Relaxed crystal structures

W5Si3 (I4/mcm), relaxed in LDA:
{"group": "I4/mcm", "cell": {"a": 9.543, "c": 4.899}, "sites": [["W", "4b", 0, 0.5, 0.25], ["W", "16k", 0.0752, 0.2242, 0], ["Si", "4a", 0, 0, 0.25], ["Si", "8h", 0.1682, 0.6682, 0]]}
